Relaxed point defects in Cu2ZnIn2S5 (Cm)

Each is one defect in a periodic cell, named by the atoms that it adds and removes. Nearby atoms may have rearranged, and its site needn't be the most stable one. Unless it was free, the lattice is the bulk crystal's, which may come from another functional.

Ag in place of one In atom (AgCu10In9S25Zn5, charge +1, atomic moments summing to 2.6 μB), relaxed in r2SCAN:
50
Lattice="-1.4808 -7.8206 5.2722 -8.6525 1.9552 -5.2724 2.9616 -3.9103 -10.5444" pbc="T T T"
In -4.613 -3.958 -12.652
In -0.796 -3.909 -11.502
S -3.103 -3.9 -10.637
Cu -7.158 -1.95 -10.53
S 0.807 -3.888 -9.61
Cu -3.414 -5.881 -9.463
Cu -3.433 -1.946 -9.479
S -5.632 -9.769 -8.798
S -5.633 -5.852 -8.812
S -5.625 -1.935 -8.801
Zn 0.441 -5.863 -8.35
S -1.878 -9.775 -7.743
S -1.871 -5.848 -7.742
S -1.882 -1.941 -7.742
In -6.096 -7.814 -7.353
In -6.104 -3.89 -7.353
In -6.091 0.066 -7.385
S 1.701 -9.768 -6.42
S 1.739 -5.854 -6.449
In -2.265 -7.818 -6.245
In -2.265 -3.895 -6.225
S -4.567 -7.806 -5.367
S -4.577 -3.891 -5.364
S -4.581 0.034 -5.367
Cu 1.465 -11.688 -5.272
Cu 1.449 -7.843 -5.284
Cu -8.62 -1.924 -5.266
Cu -8.621 -5.866 -5.247
S -0.683 -7.801 -4.346
S -0.664 -3.909 -4.342
Cu -4.947 -5.861 -4.179
Cu -4.94 -1.909 -4.194
S -7.11 -5.845 -3.565
S -7.108 -1.939 -3.584
Zn -1.06 -9.758 -3.076
Zn -1.077 -5.85 -3.075
Zn -1.066 -1.957 -3.076
S -3.375 -5.854 -2.455
S -3.373 -1.96 -2.459
Ag -7.599 -3.876 -2.072
S 0.255 -9.766 -1.177
S 0.244 -5.857 -1.185
S 0.256 -1.926 -1.181
In -3.741 -7.812 -0.944
In -3.808 -3.908 -0.914
S -6.087 -3.899 -0.065
S -2.146 -7.813 0.942
S -2.136 -3.896 0.92
Cu -6.385 -5.817 1.086
Zn -2.501 -5.848 2.22

Mn in place of one In atom (Cu10In9MnS25Zn5, charge +4, atomic moments summing to 3.7 μB), loosely relaxed in r2SCAN:
50
Lattice="-1.4808 -7.8206 5.2722 -8.6525 1.9552 -5.2724 2.9616 -3.9103 -10.5444" pbc="T T T"
In -4.614 -3.966 -12.663
S -6.784 -7.812 -11.772
In -0.764 -3.911 -11.529
S -3.098 -3.9 -10.664
Cu -7.148 -9.714 -10.568
S 0.852 -3.893 -9.649
Cu -3.415 -5.895 -9.505
Cu -3.431 -1.952 -9.481
S -5.621 -5.862 -8.859
S -5.61 -9.785 -8.822
S -5.63 -1.899 -8.828
Zn 0.438 -5.871 -8.408
S -1.86 -9.77 -7.767
S -1.874 -5.891 -7.78
S -1.892 -1.966 -7.741
In -6.097 -7.815 -7.377
In -6.094 -3.894 -7.393
In -6.109 0.075 -7.354
S 1.728 -5.857 -6.48
In -2.25 -7.83 -6.242
In -2.248 -3.941 -6.242
S -4.589 -7.8 -5.367
S -4.585 -3.93 -5.389
Cu 1.465 -7.838 -5.301
Cu 1.462 -3.912 -5.282
Cu -8.633 -1.969 -5.26
S -4.605 -0.013 -5.347
Cu -8.624 -5.865 -5.247
S -0.648 -7.824 -4.353
S -0.666 -3.915 -4.333
Cu -4.971 -5.866 -4.183
Cu -4.956 -1.982 -4.197
S -7.139 -5.722 -3.465
S -7.133 -2.069 -3.508
Zn -1.07 -9.785 -3.099
Zn -1.076 -5.874 -3.08
Zn -1.071 -1.97 -3.053
S -3.383 -5.899 -2.475
S -3.387 -1.98 -2.474
Mn -7.568 -3.875 -2.067
S 0.246 -9.751 -1.173
S 0.26 -5.885 -1.181
S 0.251 -1.956 -1.139
In -3.79 -3.94 -0.964
In -3.744 -7.841 -0.932
S -6.14 -3.919 -0.18
S -2.129 -7.841 0.948
S -2.148 -3.919 0.896
Cu -6.367 -5.828 1.053
Zn -2.5 -5.863 2.174

Mn in place of one In atom (Cu10In9MnS25Zn5, charge +2, atomic moments summing to 1.9 μB), loosely relaxed in r2SCAN:
50
Lattice="-1.4808 -7.8206 5.2722 -8.6525 1.9552 -5.2724 2.9616 -3.9103 -10.5444" pbc="T T T"
In -4.6 -3.896 -12.658
In -0.79 -3.956 -11.528
S -3.107 -3.901 -10.656
Cu -7.162 -5.845 -10.561
S 0.809 -3.899 -9.632
Cu -3.425 -5.896 -9.514
Cu -3.428 -1.948 -9.469
S -5.609 -9.741 -8.848
S -5.614 -5.864 -8.832
S -5.628 -1.969 -8.822
Zn 0.412 -5.882 -8.405
S -1.887 -5.864 -7.754
S -1.864 -9.793 -7.739
S -1.881 -1.945 -7.744
In -6.102 -3.921 -7.355
In -6.118 -0.023 -7.353
In -6.065 -7.81 -7.344
S 1.757 -9.753 -6.478
S 1.739 -5.857 -6.499
In -2.248 -7.829 -6.24
In -2.264 -3.909 -6.245
S -4.555 -7.801 -5.353
S -4.578 -3.904 -5.369
S -4.58 0.003 -5.369
Cu 1.468 -11.71 -5.286
Cu 1.478 -3.921 -5.284
S -0.672 -3.918 -4.353
S -0.658 -7.81 -4.347
Cu -4.901 -1.942 -4.176
Cu -4.878 -5.849 -4.149
S -7.127 -1.952 -3.576
S -7.102 -5.878 -3.536
Zn -1.062 -9.775 -3.092
Zn -1.097 -5.863 -3.081
Zn -1.114 -1.982 -3.086
S -3.371 -5.806 -2.408
S -3.405 -2.038 -2.425
In -7.532 -3.909 -2.067
S 0.272 -9.786 -1.194
S 0.246 -5.884 -1.18
S 0.226 -1.956 -1.188
In -3.737 -7.79 -0.974
Mn -3.741 -3.911 -0.961
S -5.957 -3.905 -0.134
Cu -0.005 -7.838 0.007
Cu -0.071 -3.919 0.014
S -2.161 -7.838 0.938
S -2.221 -3.909 0.852
Cu -6.365 -5.822 1.049
Zn -2.52 -5.85 2.149

Mn in place of one In atom (Cu10In9MnS25Zn5, atomic moments summing to 3.6 μB), loosely relaxed in r2SCAN:
50
Lattice="-1.4808 -7.8206 5.2722 -8.6525 1.9552 -5.2724 2.9616 -3.9103 -10.5444" pbc="T T T"
In -4.623 -3.907 -12.647
In -0.78 -3.966 -11.535
S -3.097 -3.905 -10.66
Cu -7.167 -5.862 -10.556
S 0.806 -3.908 -9.626
Cu -3.419 -5.897 -9.504
Cu -3.423 -1.953 -9.477
S -5.61 -9.764 -8.833
S -5.616 -5.869 -8.831
S -5.628 -1.956 -8.825
Zn 0.431 -5.894 -8.385
S -1.863 -9.794 -7.737
S -1.886 -5.86 -7.743
S -1.88 -1.941 -7.738
In -6.094 -7.816 -7.361
In -6.112 -3.915 -7.374
In -6.122 -0.006 -7.358
S 1.753 -9.775 -6.467
S 1.733 -5.862 -6.482
In -2.254 -7.834 -6.242
In -2.268 -3.903 -6.236
S -4.566 -7.806 -5.373
S -4.586 -3.908 -5.383
S -4.581 -0.001 -5.381
Cu -8.654 -5.862 -5.263
Cu 1.477 -3.912 -5.279
S -0.665 -7.817 -4.352
S -0.668 -3.908 -4.357
Cu -4.889 -5.858 -4.162
Cu -4.914 -1.953 -4.182
S -7.131 -1.965 -3.556
S -7.109 -5.867 -3.536
Zn -1.051 -9.779 -3.086
Zn -1.083 -5.859 -3.084
Zn -1.103 -1.958 -3.09
S -3.36 -5.818 -2.432
S -3.386 -2.018 -2.446
In -7.537 -3.912 -2.039
S 0.263 -9.771 -1.196
S 0.252 -5.864 -1.196
S 0.228 -1.96 -1.199
In -3.74 -7.77 -0.974
Mn -3.729 -3.914 -0.974
S -5.962 -3.908 -0.133
Cu -0.074 -3.919 0.025
Cu -0.008 0 -0.002
S -2.153 -7.817 0.928
S -2.216 -3.905 0.876
Cu -6.364 -5.83 1.049
Zn -2.5 -5.831 2.164

Mn in place of one In atom (Cu10In9MnS25Zn5, charge -2, atomic moments summing to 3.9 μB), relaxed in r2SCAN:
50
Lattice="-1.4808 -7.8206 5.2722 -8.6525 1.9552 -5.2724 2.9616 -3.9103 -10.5444" pbc="T T T"
In -4.624 -3.901 -12.645
In -0.763 -3.972 -11.532
S -3.088 -3.908 -10.657
S 0.813 -3.906 -9.612
Cu -3.401 -5.895 -9.498
Cu -3.427 -1.96 -9.483
S -5.62 -9.753 -8.83
S -5.611 -5.867 -8.831
S -5.63 -1.976 -8.823
Zn 0.436 -5.912 -8.38
S -1.86 -9.849 -7.774
S -1.868 -5.856 -7.762
S -1.872 -1.882 -7.771
In -6.112 -7.809 -7.362
In -6.134 -3.926 -7.36
In -6.117 -0.007 -7.362
S 1.741 -9.769 -6.473
S 1.735 -5.862 -6.475
In -2.246 -7.852 -6.256
In -2.268 -3.882 -6.249
S -4.603 -7.814 -5.377
S -4.62 -3.913 -5.374
S -4.579 -0.01 -5.374
Cu 1.476 -7.82 -5.276
Cu 1.463 -3.919 -5.276
S -0.643 -7.794 -4.324
S -0.651 -3.902 -4.329
Cu -4.891 -5.87 -4.174
Cu -4.895 -1.963 -4.177
S -7.122 -1.945 -3.555
S -7.115 -5.866 -3.543
Zn -1.054 -9.756 -3.094
Zn -1.084 -5.846 -3.06
Zn -1.091 -1.959 -3.068
S -3.363 -5.793 -2.442
S -3.363 -2.027 -2.439
In -7.553 -3.901 -2.051
S 0.248 -9.786 -1.197
S 0.242 -5.872 -1.172
S 0.245 -1.955 -1.187
In -3.74 -7.751 -0.98
Mn -3.732 -3.915 -0.967
S -5.987 -3.911 -0.14
Cu -0.009 -7.836 0.008
Cu -0.056 -3.914 0.013
S -2.146 -7.827 0.924
S -2.201 -3.913 0.877
Cu -6.373 -5.84 1.032
Zn -2.5 -5.833 2.153
Cu -1.491 -7.816 5.266

Mn in place of one In atom (Cu10In9MnS25Zn5, charge -1, atomic moments summing to 4.5 μB), relaxed in r2SCAN:
50
Lattice="-1.4808 -7.8206 5.2722 -8.6525 1.9552 -5.2724 2.9616 -3.9103 -10.5444" pbc="T T T"
In -4.627 -3.917 -12.648
In -0.771 -3.961 -11.533
S -3.09 -3.899 -10.659
S 0.806 -3.915 -9.619
Cu -3.412 -5.884 -9.504
Cu -3.423 -1.949 -9.479
S -5.617 -9.774 -8.828
S -5.616 -5.866 -8.829
S -5.628 -1.952 -8.823
Zn 0.45 -5.917 -8.383
S -1.869 -9.788 -7.738
S -1.878 -5.86 -7.74
S -1.877 -1.941 -7.736
In -6.106 -7.822 -7.373
In -6.122 -3.914 -7.372
In -6.116 0.008 -7.36
S 1.743 -9.776 -6.469
S 1.736 -5.861 -6.472
In -2.259 -7.833 -6.244
In -2.268 -3.904 -6.231
S -4.574 -7.805 -5.38
S -4.586 -3.91 -5.386
S -4.578 -0.004 -5.377
Cu 1.478 -7.822 -5.278
Cu 1.473 -3.911 -5.276
S -0.671 -7.82 -4.355
S -0.667 -3.905 -4.355
Cu -4.894 -5.86 -4.165
Cu -4.907 -1.96 -4.18
S -7.122 -1.963 -3.556
S -7.113 -5.859 -3.547
Zn -1.047 -9.784 -3.089
Zn -1.082 -5.862 -3.075
Zn -1.092 -1.954 -3.07
S -3.355 -5.822 -2.442
S -3.367 -2 -2.449
In -7.552 -3.905 -2.04
S 0.258 -9.773 -1.198
S 0.249 -5.866 -1.194
S 0.25 -1.961 -1.194
In -3.743 -7.764 -0.973
Mn -3.736 -3.909 -0.976
S -5.986 -3.907 -0.136
Cu -0.016 -7.823 0.006
Cu -0.062 -3.919 0.013
Cu -0.01 -0.002 -0.004
S -2.158 -7.82 0.925
S -2.205 -3.912 0.878
Cu -6.369 -5.838 1.045
Zn -2.498 -5.825 2.162

Mn in place of one In atom (Cu10In9MnS25Zn5, charge +1, atomic moments summing to 2.8 μB), loosely relaxed in r2SCAN:
50
Lattice="-1.4808 -7.8206 5.2722 -8.6525 1.9552 -5.2724 2.9616 -3.9103 -10.5444" pbc="T T T"
In -4.618 -3.918 -12.64
In -0.784 -3.974 -11.52
S -3.101 -3.914 -10.65
Cu 2.946 -3.917 -10.539
S 0.806 -3.912 -9.612
Cu -3.425 -5.909 -9.506
Cu -3.424 -1.961 -9.466
S -5.613 -9.767 -8.828
S -5.619 -5.887 -8.826
S -5.628 -1.984 -8.818
Zn 0.417 -5.904 -8.38
S -1.871 -9.81 -7.729
S -1.891 -5.874 -7.742
S -1.885 -1.954 -7.733
In -6.11 -3.937 -7.359
In -6.088 -7.827 -7.338
In -6.119 -0.038 -7.347
S 1.754 -9.784 -6.459
S 1.73 -5.873 -6.472
In -2.253 -7.845 -6.235
In -2.272 -3.918 -6.233
S -4.558 -7.814 -5.356
S -4.585 -3.918 -5.369
S -4.583 -0.016 -5.363
Cu 1.48 -7.829 -5.281
Cu 1.478 -3.921 -5.275
Cu -8.655 -5.867 -5.245
S -0.673 -3.934 -4.353
S -0.666 -7.821 -4.343
Cu -4.911 -1.96 -4.163
Cu -4.88 -5.863 -4.145
S -7.135 -1.976 -3.555
S -7.103 -5.898 -3.525
Zn -1.059 -9.778 -3.077
Zn -1.097 -5.872 -3.072
Zn -1.108 -1.998 -3.08
S -3.373 -5.819 -2.403
S -3.398 -2.041 -2.424
In -7.534 -3.933 -2.046
S 0.262 -9.78 -1.182
S 0.248 -5.879 -1.187
S 0.225 -1.974 -1.185
In -3.742 -7.793 -0.966
Mn -3.736 -3.916 -0.949
S -5.962 -3.921 -0.122
Cu -0.081 -3.932 0.036
S -2.162 -7.855 0.942
S -2.225 -3.931 0.886
Cu -6.37 -5.84 1.058
Zn -2.518 -5.877 2.174

Cr in place of one In atom (CrCu10In9S25Zn5, charge +3, atomic moments summing to 1.7 μB), loosely relaxed in r2SCAN:
50
Lattice="-1.4808 -7.8206 5.2722 -8.6525 1.9552 -5.2724 2.9616 -3.9103 -10.5444" pbc="T T T"
In -4.617 -3.946 -12.648
S -6.703 -7.828 -11.811
In -0.755 -3.894 -11.526
S -3.083 -3.912 -10.661
Cu -7.153 -5.89 -10.59
S 0.848 -3.878 -9.643
Cu -3.438 -5.897 -9.521
Cu -3.434 -1.963 -9.471
S -5.616 -9.788 -8.812
S -5.633 -5.868 -8.819
S -5.635 -1.89 -8.814
Zn 0.419 -5.854 -8.406
S -1.834 -9.752 -7.767
S -1.89 -5.882 -7.785
S -1.876 -1.98 -7.743
In -6.094 -7.83 -7.357
In -6.108 -3.89 -7.391
In -6.113 0.053 -7.332
S 1.722 -5.858 -6.495
In -2.245 -7.816 -6.235
In -2.278 -3.938 -6.247
S -4.575 -7.815 -5.362
S -4.607 -3.928 -5.389
Cu 1.462 -3.921 -5.276
Cu -8.647 -1.973 -5.253
S -4.587 -0.001 -5.345
Cu -8.633 -5.844 -5.24
S -0.631 -7.836 -4.369
S -0.687 -3.92 -4.353
Cu -4.977 -5.871 -4.181
Cu -4.962 -1.979 -4.201
S -7.155 -2.129 -3.465
S -7.15 -5.666 -3.415
Zn -1.051 -9.774 -3.075
Zn -1.06 -5.882 -3.101
Zn -1.073 -1.982 -3.061
S -3.38 -5.904 -2.464
S -3.388 -1.955 -2.478
Cr -7.557 -3.879 -2.067
S 0.252 -5.873 -1.197
S 0.248 -1.967 -1.155
S 0.259 -9.751 -1.146
In -3.771 -3.927 -0.993
In -3.737 -7.861 -0.941
S -6.18 -3.917 -0.243
Cu -10.11 -5.819 -0.025
S -2.145 -7.846 0.945
S -2.167 -3.907 0.884
Cu -6.367 -5.826 1.053
Zn -2.481 -5.86 2.153

Cr in place of one In atom (CrCu10In9S25Zn5, charge +1, atomic moments summing to 1.7 μB), loosely relaxed in r2SCAN:
50
Lattice="-1.4808 -7.8206 5.2722 -8.6525 1.9552 -5.2724 2.9616 -3.9103 -10.5444" pbc="T T T"
In -4.632 -3.951 -12.641
S -6.712 -7.834 -11.794
In -0.777 -3.891 -11.525
S -3.09 -3.909 -10.663
Cu -7.155 -5.901 -10.595
S 0.843 -3.867 -9.65
Cu -3.435 -5.905 -9.526
Cu -3.429 -1.96 -9.479
S -5.613 -9.792 -8.809
S -5.628 -5.873 -8.827
S -5.63 -1.916 -8.825
Zn 0.444 -5.842 -8.383
S -1.839 -9.751 -7.769
S -1.884 -5.865 -7.794
S -1.867 -1.958 -7.755
In -6.115 -7.824 -7.354
In -6.119 -3.897 -7.391
In -6.112 0.034 -7.355
S 1.731 -5.862 -6.482
In -2.274 -3.917 -6.254
In -2.271 -7.802 -6.246
S -4.582 -7.805 -5.365
S -4.591 -3.923 -5.396
S -4.595 -0.014 -5.351
Cu 1.468 -3.911 -5.267
Cu -8.628 -5.848 -5.217
Cu -8.642 -1.97 -5.247
S -0.643 -7.823 -4.389
S -0.68 -3.924 -4.364
Cu -4.968 -5.859 -4.171
Cu -4.969 -1.986 -4.194
S -7.153 -2.117 -3.477
S -7.151 -5.702 -3.439
Zn -1.027 -9.751 -3.071
Zn -1.047 -5.872 -3.096
Zn -1.064 -1.989 -3.065
S -3.375 -5.9 -2.457
S -3.386 -1.965 -2.469
Cr -7.562 -3.896 -2.083
S 0.26 -9.751 -1.158
S 0.25 -5.872 -1.196
S 0.252 -1.965 -1.166
In -3.795 -3.931 -0.97
In -3.748 -7.858 -0.933
S -6.179 -3.927 -0.229
Cu -10.105 -5.824 -0.024
S -2.145 -7.841 0.947
S -2.167 -3.903 0.893
Cu -6.371 -5.837 1.056
Zn -2.468 -5.861 2.182

Cr in place of one In atom (CrCu10In9S25Zn5, charge -1, atomic moments summing to 3.3 μB), relaxed in r2SCAN:
50
Lattice="-1.4808 -7.8206 5.2722 -8.6525 1.9552 -5.2724 2.9616 -3.9103 -10.5444" pbc="T T T"
In -4.624 -3.91 -12.658
In -0.782 -3.993 -11.541
S -3.1 -3.896 -10.659
Cu -7.161 -5.867 -10.557
S 0.805 -3.934 -9.627
Cu -3.417 -5.874 -9.488
Cu -3.422 -1.946 -9.476
S -5.593 -9.763 -8.831
S -5.616 -5.858 -8.825
S -5.63 -1.945 -8.822
Zn 0.436 -5.916 -8.365
S -1.863 -9.802 -7.727
S -1.884 -5.856 -7.725
S -1.873 -1.945 -7.736
In -6.102 -7.816 -7.371
In -6.127 -3.905 -7.37
In -6.142 0.014 -7.365
S 1.744 -5.857 -6.47
S 1.793 -9.792 -6.444
In -2.257 -7.843 -6.242
In -2.274 -3.899 -6.225
S -4.573 -7.804 -5.38
S -4.595 -3.902 -5.386
S -4.579 0.027 -5.403
Cu 1.474 -3.908 -5.276
S -0.654 -7.834 -4.366
S -0.667 -3.92 -4.356
Cu -4.888 -5.856 -4.165
Cu -4.944 -1.933 -4.223
S -7.158 -1.957 -3.584
S -7.108 -5.852 -3.541
Zn -1.045 -9.794 -3.1
Zn -1.077 -5.883 -3.082
Zn -1.123 -1.966 -3.092
S -3.338 -5.817 -2.457
S -3.415 -2.013 -2.491
In -7.499 -3.892 -2.025
S 0.26 -9.773 -1.204
S 0.245 -5.866 -1.194
S 0.214 -1.971 -1.203
In -3.73 -7.744 -0.988
Cr -3.675 -3.896 -0.964
S -5.898 -3.864 -0.122
Cu -0.01 -7.824 0.009
Cu -0.151 -3.926 0.02
Cu -0.004 -0.018 0.008
S -2.155 -7.829 0.925
S -2.263 -3.949 0.94
Cu -6.344 -5.799 1.031
Zn -2.487 -5.87 2.215

Cr in place of one In atom (CrCu10In9S25Zn5, charge -3, atomic moments summing to 3.2 μB), loosely relaxed in r2SCAN:
50
Lattice="-1.4808 -7.8206 5.2722 -8.6525 1.9552 -5.2724 2.9616 -3.9103 -10.5444" pbc="T T T"
In -4.621 -3.919 -12.63
In -0.743 -4.014 -11.566
S -3.07 -3.921 -10.656
Cu 2.941 -3.912 -10.547
S 0.803 -3.905 -9.608
Cu -3.387 -5.915 -9.501
Cu -3.42 -1.971 -9.486
S -5.632 -9.777 -8.828
S -5.604 -5.87 -8.828
S -5.626 -1.972 -8.823
Zn 0.445 -5.923 -8.376
S -1.871 -9.858 -7.788
S -1.863 -5.838 -7.762
S -1.878 -1.874 -7.762
In -6.124 -7.821 -7.376
In -6.15 -3.926 -7.366
In -6.106 0.012 -7.37
S 1.72 -9.777 -6.467
S 1.739 -5.854 -6.456
In -2.243 -7.855 -6.259
In -2.269 -3.876 -6.244
S -4.625 -7.829 -5.395
S -4.627 -3.911 -5.386
S -4.572 -0.016 -5.386
Cu 1.478 -7.827 -5.273
Cu 1.46 -3.909 -5.269
S -0.629 -7.787 -4.311
S -0.651 -3.895 -4.322
Cu -4.902 -5.879 -4.209
Cu -4.87 -1.968 -4.167
S -7.12 -5.847 -3.55
S -7.096 -1.951 -3.54
Zn -1.066 -9.748 -3.101
Zn -1.107 -1.939 -3.067
Zn -1.122 -5.84 -3.049
S -3.385 -5.799 -2.485
S -3.348 -2.057 -2.442
In -7.551 -3.899 -2.011
S 0.237 -9.78 -1.199
S 0.23 -5.851 -1.17
S 0.255 -1.952 -1.196
In -3.731 -7.693 -0.994
Cr -3.719 -3.955 -0.935
S -6.001 -3.926 -0.13
Cu -0.007 -7.823 -0.001
Cu -0.036 -3.899 0.032
S -2.144 -7.809 0.917
S -2.158 -3.899 0.91
Cu -6.384 -5.848 1.024
Zn -2.513 -5.802 2.15

Cr in place of one In atom (CrCu10In9S25Zn5, charge -2, atomic moments summing to 3.9 μB), relaxed in r2SCAN:
50
Lattice="-1.4808 -7.8206 5.2722 -8.6525 1.9552 -5.2724 2.9616 -3.9103 -10.5444" pbc="T T T"
In -4.623 -3.941 -12.63
In -0.753 -4.001 -11.558
S -3.075 -3.916 -10.652
S 0.799 -3.919 -9.612
Cu -3.397 -5.913 -9.503
Cu -3.417 -1.961 -9.481
S -5.623 -9.8 -8.82
S -5.611 -5.869 -8.828
S -5.626 -1.946 -8.823
Zn 0.465 -5.928 -8.369
S -1.871 -9.79 -7.743
S -1.872 -5.859 -7.733
S -1.881 -1.941 -7.731
In -6.113 -7.835 -7.388
In -6.139 -3.913 -7.381
In -6.108 0.028 -7.365
S 1.725 -9.789 -6.455
S 1.742 -5.854 -6.445
In -2.257 -7.842 -6.25
In -2.271 -3.902 -6.228
S -4.582 -7.821 -5.398
S -4.598 -3.905 -5.399
S -4.572 -0.006 -5.388
Cu 1.475 -7.831 -5.273
Cu 1.466 -3.898 -5.269
S -0.671 -7.813 -4.351
S -0.67 -3.897 -4.348
Cu -4.906 -5.868 -4.204
Cu -4.888 -1.961 -4.177
S -7.118 -5.845 -3.557
S -7.102 -1.971 -3.543
Zn -1.06 -9.781 -3.097
Zn -1.129 -5.851 -3.06
Zn -1.112 -1.928 -3.072
S -3.384 -5.81 -2.485
S -3.354 -2.019 -2.459
In -7.547 -3.908 -1.998
S 0.252 -9.764 -1.204
S 0.239 -5.846 -1.196
S 0.255 -1.963 -1.206
In -3.733 -7.71 -0.995
Cr -3.709 -3.93 -0.962
S -5.989 -3.924 -0.125
Cu -0.018 -7.807 -0.002
Cu -0.053 -3.906 0.027
Cu -0.016 -0.016 0.004
S -2.155 -7.796 0.917
S -2.168 -3.893 0.908
Cu -6.374 -5.842 1.04
Zn -2.494 -5.79 2.158

Cr in place of one In atom (CrCu10In9S25Zn5, atomic moments summing to 2.5 μB), relaxed in r2SCAN:
50
Lattice="-1.4808 -7.8206 5.2722 -8.6525 1.9552 -5.2724 2.9616 -3.9103 -10.5444" pbc="T T T"
In -4.631 -3.881 -12.678
In -0.792 -3.933 -11.517
S -3.114 -3.882 -10.675
S 0.815 -3.903 -9.64
Cu -3.431 -5.859 -9.506
Cu -3.43 -1.941 -9.474
S -5.588 -9.731 -8.859
S -5.625 -5.853 -8.831
S -5.633 -1.961 -8.819
Zn 0.427 -5.877 -8.396
S -1.859 -9.785 -7.751
S -1.886 -5.862 -7.748
S -1.874 -1.958 -7.746
In -6.096 -7.803 -7.36
In -6.116 -3.912 -7.353
In -6.13 -0.015 -7.349
S 1.751 -9.757 -6.494
S 1.734 -5.858 -6.499
In -2.251 -7.832 -6.237
In -2.264 -3.913 -6.232
S -4.562 -7.796 -5.365
S -4.576 -3.903 -5.364
S -4.575 -0.002 -5.355
Cu 1.487 -7.809 -5.292
Cu 1.476 -3.919 -5.28
S -0.654 -7.826 -4.36
S -0.668 -3.928 -4.354
Cu -4.872 -5.856 -4.136
Cu -4.905 -1.949 -4.145
S -7.145 -1.952 -3.576
S -7.099 -5.877 -3.527
Zn -1.039 -9.783 -3.086
Zn -1.049 -5.879 -3.076
Zn -1.102 -2.004 -3.059
S -3.332 -5.855 -2.413
S -3.414 -2.056 -2.369
In -7.551 -3.903 -2.069
S 0.267 -9.781 -1.195
S 0.25 -5.881 -1.173
S 0.232 -1.964 -1.181
In -3.736 -7.817 -0.959
Cr -3.747 -3.959 -0.998
S -5.915 -3.838 -0.149
Cu -0.006 -7.838 0.023
Cu -0.111 -3.927 0.023
S -2.277 -3.896 0.814
S -2.161 -7.862 0.946
Cu -6.341 -5.785 1.007
Zn -2.503 -5.852 2.136
Cu -1.484 -7.804 5.257

Cr in place of one In atom (CrCu10In9S25Zn5, charge +2, atomic moments summing to 0.8 μB), loosely relaxed in r2SCAN:
50
Lattice="-1.4808 -7.8206 5.2722 -8.6525 1.9552 -5.2724 2.9616 -3.9103 -10.5444" pbc="T T T"
In -4.607 -3.947 -12.644
S -6.702 -7.82 -11.816
In -0.78 -3.893 -11.532
S -3.09 -3.908 -10.66
S 0.841 -3.879 -9.654
Cu -3.435 -5.896 -9.526
Cu -3.426 -1.958 -9.473
S -5.613 -9.788 -8.81
S -5.629 -5.869 -8.824
S -5.627 -1.903 -8.818
Zn 0.424 -5.852 -8.4
S -1.835 -9.749 -7.766
S -1.888 -5.872 -7.794
S -1.877 -1.968 -7.749
In -6.095 -3.891 -7.385
In -6.089 -7.822 -7.35
In -6.103 0.048 -7.344
S 1.73 -5.864 -6.497
In -2.273 -3.93 -6.252
In -2.27 -7.803 -6.242
S -4.581 -7.801 -5.36
S -4.585 -3.918 -5.391
Cu 1.49 -7.852 -5.322
Cu 1.465 -3.928 -5.271
Cu -8.645 -1.963 -5.254
S -4.597 -0.008 -5.346
Cu -8.623 -5.865 -5.238
S -0.648 -7.833 -4.372
S -0.688 -3.933 -4.347
Cu -4.973 -5.856 -4.169
Cu -4.966 -1.983 -4.197
S -7.15 -2.123 -3.472
S -7.154 -5.679 -3.428
Zn -1.052 -9.773 -3.078
Zn -1.059 -5.886 -3.077
Zn -1.074 -1.985 -3.065
S -3.383 -5.901 -2.454
S -3.39 -1.962 -2.476
Cr -7.541 -3.884 -2.069
S 0.259 -9.765 -1.161
S 0.264 -5.875 -1.181
S 0.251 -1.957 -1.164
In -3.793 -3.928 -0.982
In -3.752 -7.862 -0.937
S -6.18 -3.925 -0.224
Cu -10.107 -5.811 -0.029
S -2.147 -7.848 0.942
S -2.169 -3.905 0.883
Cu -6.367 -5.834 1.057
Zn -2.48 -5.861 2.155
